Relaxed structures: Im-3m Mo(110) on P-421c Pd4S(100)

12 cells of Mo(110) on 3 of Pd4S(100), with [1-1-1] along [001]; the film is strained by +2.7% and −0.1% in the plane and −0.9% along its normal. The learned potential PET-MAD placed the film on the substrate, for up to three pairs of terminations. DFT then relaxed up to 6 Å on each side of the interface, with the rest of the substrate held and the rest of the film rigid, and the same atoms of each slab alone.

The interface (Mo72Pd60S15), relaxed in r2SCAN+rVV10:
147
Lattice="0 5.5993 0 -15.4069 0 0 0 0 38.4" pbc="T T F"
S -12.692 3.043 6.889
S -7.556 3.043 6.889
S -2.421 3.043 6.889
Pd -11.534 4.874 7.77
Pd -6.399 4.874 7.77
Pd -1.263 4.874 7.77
Pd -10.922 2.087 7.988
Pd -5.787 2.087 7.988
Pd -0.651 2.087 7.988
Pd -13.486 1.226 8.167
Pd -8.35 1.226 8.167
Pd -3.215 1.226 8.167
Pd -14.101 4.008 8.441
Pd -8.965 4.008 8.441
Pd -3.829 4.008 8.441
S -15.256 0.277 9.306
S -10.12 0.277 9.306
S -4.984 0.277 9.306
Pd -11.864 3.659 10.142
Pd -6.728 3.659 10.142
Pd -1.593 3.659 10.142
Pd -12.016 0.851 10.574
Pd -6.88 0.851 10.574
Pd -1.744 0.851 10.574
Pd -14.608 2.11 10.728
Pd -9.472 2.11 10.728
Pd -4.337 2.11 10.728
Pd -14.33 4.847 11.158
Pd -9.195 4.847 11.158
Pd -4.059 4.847 11.158
S -12.816 2.806 12
S -7.68 2.806 12
S -2.545 2.806 12
Pd -11.463 4.717 12.69
Pd -6.328 4.717 12.69
Pd -1.192 4.717 12.69
Pd -11.029 1.918 13.125
Pd -5.893 1.918 13.125
Pd -0.757 1.918 13.125
Pd -13.596 0.882 13.309
Pd -8.461 0.882 13.309
Pd -3.325 0.882 13.309
Pd -14.036 3.712 13.733
Pd -8.923 3.689 13.716
Pd -3.766 3.7 13.709
S -5.151 0.069 14.419
S -0.062 0.079 14.506
S -10.279 5.584 14.508
Pd -6.482 3.703 15.166
Pd -11.618 3.651 15.266
Pd -1.373 3.789 15.254
Pd -12.101 0.731 15.842
Pd -6.982 0.682 15.773
Pd -1.885 0.93 15.849
Pd -14.77 1.925 15.902
Pd -4.508 1.924 15.907
Pd -9.571 1.729 15.991
Pd -9.153 4.51 16.344
Pd -14.357 4.74 16.33
Pd -4.084 4.785 16.252
S -7.603 2.659 16.724
S -12.872 2.695 16.838
S -2.7 2.994 16.849
Pd -6.048 1.361 18.411
Pd -0.786 2.991 18.389
Pd -6.047 4.146 18.403
Pd -0.82 0.185 18.467
Pd -13.623 0.995 18.497
Pd -11.095 2.174 18.459
Pd -11.094 4.971 18.472
Pd -8.527 0.26 18.579
Pd -3.371 1.656 18.593
Pd -8.549 3.04 18.721
Pd -13.606 3.839 18.719
Pd -3.339 4.523 18.749
Mo -10.107 0.74 20.634
Mo -15.213 1.6 20.605
Mo -4.955 2.645 20.584
Mo -4.971 5.468 20.605
Mo -2.324 0.61 20.709
Mo -7.485 1.631 20.721
Mo -12.636 2.48 20.744
Mo -2.299 3.341 20.742
Mo -10.157 3.568 20.69
Mo -15.244 4.425 20.668
Mo -7.508 4.504 20.667
Mo -12.647 5.377 20.683
Mo -6.205 0.741 22.836
Mo -3.659 1.627 22.836
Mo -8.79 2.595 22.829
Mo -13.93 3.489 22.839
Mo -6.206 3.542 22.825
Mo -3.658 4.428 22.826
Mo -8.796 5.396 22.842
Mo -13.936 0.69 22.852
Mo -11.351 1.65 22.861
Mo -1.072 2.552 22.865
Mo -11.355 4.454 22.863
Mo -1.077 5.351 22.861
Mo -10.056 0.729 25.039
Mo -2.368 0.707 25.038
Mo -15.198 1.644 25.042
Mo -7.493 1.663 25.035
Mo -12.634 2.582 25.043
Mo -4.929 2.588 25.028
Mo -10.065 3.526 25.039
Mo -2.367 3.506 25.041
Mo -15.205 4.444 25.046
Mo -7.492 4.458 25.026
Mo -12.634 5.379 25.038
Mo -4.927 5.387 25.037
Mo -13.914 0.721 27.241
Mo -6.21 0.721 27.241
Mo -11.346 1.654 27.241
Mo -3.643 1.654 27.241
Mo -8.778 2.587 27.241
Mo -1.075 2.587 27.241
Mo -13.914 3.52 27.241
Mo -6.21 3.52 27.241
Mo -11.346 4.453 27.241
Mo -3.643 4.453 27.241
Mo -8.778 5.387 27.241
Mo -1.075 5.387 27.241
Mo -10.063 0.722 29.452
Mo -2.36 0.722 29.452
Mo -15.199 1.655 29.452
Mo -7.496 1.655 29.452
Mo -12.631 2.588 29.452
Mo -4.928 2.588 29.452
Mo -10.063 3.521 29.452
Mo -2.36 3.521 29.452
Mo -15.199 4.454 29.452
Mo -7.496 4.454 29.452
Mo -12.631 5.388 29.452
Mo -4.928 5.388 29.452
Mo -13.916 0.72 31.531
Mo -6.212 0.72 31.531
Mo -11.348 1.653 31.531
Mo -3.645 1.653 31.531
Mo -8.78 2.586 31.531
Mo -1.077 2.586 31.531
Mo -13.916 3.52 31.531
Mo -6.212 3.52 31.531
Mo -11.348 4.453 31.531
Mo -3.645 4.453 31.531
Mo -8.78 5.386 31.531
Mo -1.077 5.386 31.531

The strained slab of Im-3m Mo(110) alone (Mo72), relaxed in r2SCAN+rVV10:
72
Lattice="0 5.5993 0 -15.4069 0 0 0 0 24" pbc="T T F"
Mo -10.071 0.726 6.591
Mo -2.367 0.726 6.591
Mo -15.206 1.659 6.591
Mo -7.503 1.659 6.591
Mo -12.638 2.592 6.591
Mo -4.935 2.592 6.591
Mo -10.071 3.525 6.591
Mo -2.367 3.525 6.591
Mo -15.206 4.459 6.591
Mo -7.503 4.459 6.591
Mo -12.638 5.392 6.591
Mo -4.935 5.392 6.591
Mo -13.922 0.726 8.675
Mo -6.219 0.726 8.675
Mo -11.354 1.659 8.675
Mo -3.651 1.659 8.675
Mo -8.787 2.592 8.675
Mo -1.083 2.592 8.675
Mo -13.922 3.526 8.675
Mo -6.219 3.526 8.675
Mo -11.354 4.459 8.675
Mo -3.651 4.459 8.675
Mo -8.787 5.392 8.675
Mo -1.083 5.392 8.675
Mo -10.071 0.726 10.89
Mo -2.368 0.726 10.89
Mo -15.207 1.659 10.89
Mo -7.503 1.659 10.89
Mo -12.639 2.592 10.89
Mo -4.936 2.592 10.89
Mo -10.071 3.525 10.89
Mo -2.368 3.525 10.89
Mo -15.207 4.459 10.89
Mo -7.503 4.459 10.89
Mo -12.639 5.392 10.89
Mo -4.936 5.392 10.89
Mo -13.923 0.726 13.093
Mo -6.22 0.726 13.093
Mo -11.355 1.659 13.093
Mo -3.652 1.659 13.093
Mo -8.787 2.592 13.093
Mo -1.084 2.592 13.093
Mo -13.923 3.526 13.093
Mo -6.22 3.526 13.093
Mo -11.355 4.459 13.093
Mo -3.652 4.459 13.093
Mo -8.787 5.392 13.093
Mo -1.084 5.392 13.093
Mo -10.073 0.727 15.304
Mo -2.369 0.727 15.304
Mo -15.208 1.66 15.304
Mo -7.505 1.66 15.304
Mo -12.64 2.593 15.304
Mo -4.937 2.593 15.304
Mo -10.073 3.527 15.304
Mo -2.369 3.527 15.304
Mo -15.208 4.46 15.304
Mo -7.505 4.46 15.304
Mo -12.64 5.393 15.304
Mo -4.937 5.393 15.304
Mo -13.925 0.725 17.382
Mo -6.222 0.725 17.382
Mo -11.357 1.658 17.382
Mo -3.654 1.658 17.382
Mo -8.79 2.592 17.382
Mo -1.086 2.592 17.382
Mo -13.925 3.525 17.382
Mo -6.222 3.525 17.382
Mo -11.357 4.458 17.382
Mo -3.654 4.458 17.382
Mo -8.79 5.391 17.382
Mo -1.086 5.391 17.382

The interface (Mo72Pd60S15), relaxed in r2SCAN+rVV10:
147
Lattice="0 5.5993 0 -15.4069 0 0 0 0 38.4" pbc="T T F"
Pd -12.019 5.065 7.069
Pd -6.883 5.065 7.069
Pd -1.748 5.065 7.069
Pd -11.274 2.45 7.47
Pd -6.139 2.45 7.47
Pd -1.003 2.45 7.47
Pd -14.446 4.241 7.764
Pd -9.311 4.241 7.764
Pd -4.175 4.241 7.764
Pd -13.738 1.624 7.879
Pd -8.602 1.624 7.879
Pd -3.467 1.624 7.879
S -10.489 0.487 8.293
S -5.353 0.487 8.293
S -0.218 0.487 8.293
Pd -12.291 3.959 9.488
Pd -7.155 3.959 9.488
Pd -2.02 3.959 9.488
Pd -12.051 1.111 9.966
Pd -6.916 1.111 9.966
Pd -1.78 1.111 9.966
Pd -14.85 2.837 10.24
Pd -9.715 2.837 10.24
Pd -4.579 2.837 10.24
Pd -14.605 5.594 10.304
Pd -9.469 5.594 10.304
Pd -4.334 5.594 10.304
S -12.851 2.82 11.362
S -7.715 2.82 11.362
S -2.579 2.82 11.362
Pd -11.463 4.717 12.041
Pd -6.328 4.717 12.041
Pd -1.192 4.717 12.041
Pd -11.029 1.918 12.476
Pd -5.893 1.918 12.476
Pd -0.757 1.918 12.476
Pd -13.596 0.882 12.66
Pd -8.461 0.882 12.66
Pd -3.325 0.882 12.66
Pd -14.031 3.682 13.094
Pd -8.895 3.682 13.094
Pd -3.76 3.682 13.094
S -15.392 0.026 13.914
S -10.289 0.023 13.855
S -5.122 0.054 13.857
Pd -11.628 3.699 14.565
Pd -1.282 3.727 14.593
Pd -6.418 3.792 14.651
Pd -7.003 0.993 14.945
Pd -1.838 1.012 15.023
Pd -12.095 0.873 15.107
Pd -9.593 1.903 15.303
Pd -14.68 1.825 15.445
Pd -4.452 1.892 15.416
Pd -3.812 4.74 15.637
Pd -9.038 4.726 15.653
Pd -14.123 4.644 15.764
S -7.707 2.793 16.242
S -12.758 2.751 16.335
S -2.579 2.861 16.358
Pd -1.136 4.886 16.997
Pd -6.11 5.16 16.985
Pd -11.429 4.654 17.142
Pd -8.39 1.054 17.867
Pd -5.865 2.827 18.132
Pd -13.637 0.623 18.201
Pd -3.45 1.299 18.196
Pd -11.107 1.999 18.207
Pd -0.878 2.456 18.192
Pd -8.465 3.81 18.189
Pd -3.404 4.117 18.34
Pd -13.595 3.39 18.413
S -0.442 0.218 18.845
S -10.167 5.356 18.835
S -5.815 0.629 18.886
Mo -12.092 0.076 20.438
Mo -1.831 1.082 20.521
Mo -14.634 2.024 20.523
Mo -7.013 1.989 20.5
Mo -4.346 2.886 20.51
Mo -1.832 3.788 20.499
Mo -6.979 4.672 20.489
Mo -14.618 4.756 20.529
Mo -4.319 0.036 20.558
Mo -9.457 1.147 20.591
Mo -12.117 2.849 20.57
Mo -9.587 3.77 20.58
Mo -8.229 0.068 22.686
Mo -0.531 0.089 22.701
Mo -13.374 0.998 22.678
Mo -5.675 1.012 22.699
Mo -10.826 1.935 22.713
Mo -3.117 1.953 22.703
Mo -8.242 2.896 22.732
Mo -0.53 2.889 22.684
Mo -13.366 3.81 22.71
Mo -5.677 3.809 22.656
Mo -3.072 4.738 22.703
Mo -10.81 4.758 22.688
Mo -12.098 0.086 24.894
Mo -4.391 0.067 24.886
Mo -9.527 1.008 24.89
Mo -1.816 1.012 24.889
Mo -14.665 1.948 24.884
Mo -6.954 1.952 24.883
Mo -12.097 2.886 24.889
Mo -4.382 2.869 24.884
Mo -9.528 3.808 24.891
Mo -1.825 3.815 24.882
Mo -14.659 4.741 24.89
Mo -6.948 4.746 24.889
Mo -8.241 0.076 27.095
Mo -0.537 0.076 27.095
Mo -13.376 1.01 27.095
Mo -5.673 1.01 27.095
Mo -10.808 1.943 27.095
Mo -3.105 1.943 27.095
Mo -8.241 2.876 27.095
Mo -0.537 2.876 27.095
Mo -13.376 3.809 27.095
Mo -5.673 3.809 27.095
Mo -10.808 4.742 27.095
Mo -3.105 4.742 27.095
Mo -12.094 0.077 29.306
Mo -4.39 0.077 29.306
Mo -9.526 1.011 29.306
Mo -1.822 1.011 29.306
Mo -14.661 1.944 29.306
Mo -6.958 1.944 29.306
Mo -12.094 2.877 29.306
Mo -4.39 2.877 29.306
Mo -9.526 3.81 29.306
Mo -1.822 3.81 29.306
Mo -14.661 4.743 29.306
Mo -6.958 4.743 29.306
Mo -8.242 0.076 31.384
Mo -0.539 0.076 31.384
Mo -13.378 1.009 31.384
Mo -5.675 1.009 31.384
Mo -10.81 1.942 31.384
Mo -3.107 1.942 31.384
Mo -8.242 2.875 31.384
Mo -0.539 2.875 31.384
Mo -13.378 3.809 31.384
Mo -5.675 3.809 31.384
Mo -10.81 4.742 31.384
Mo -3.107 4.742 31.384
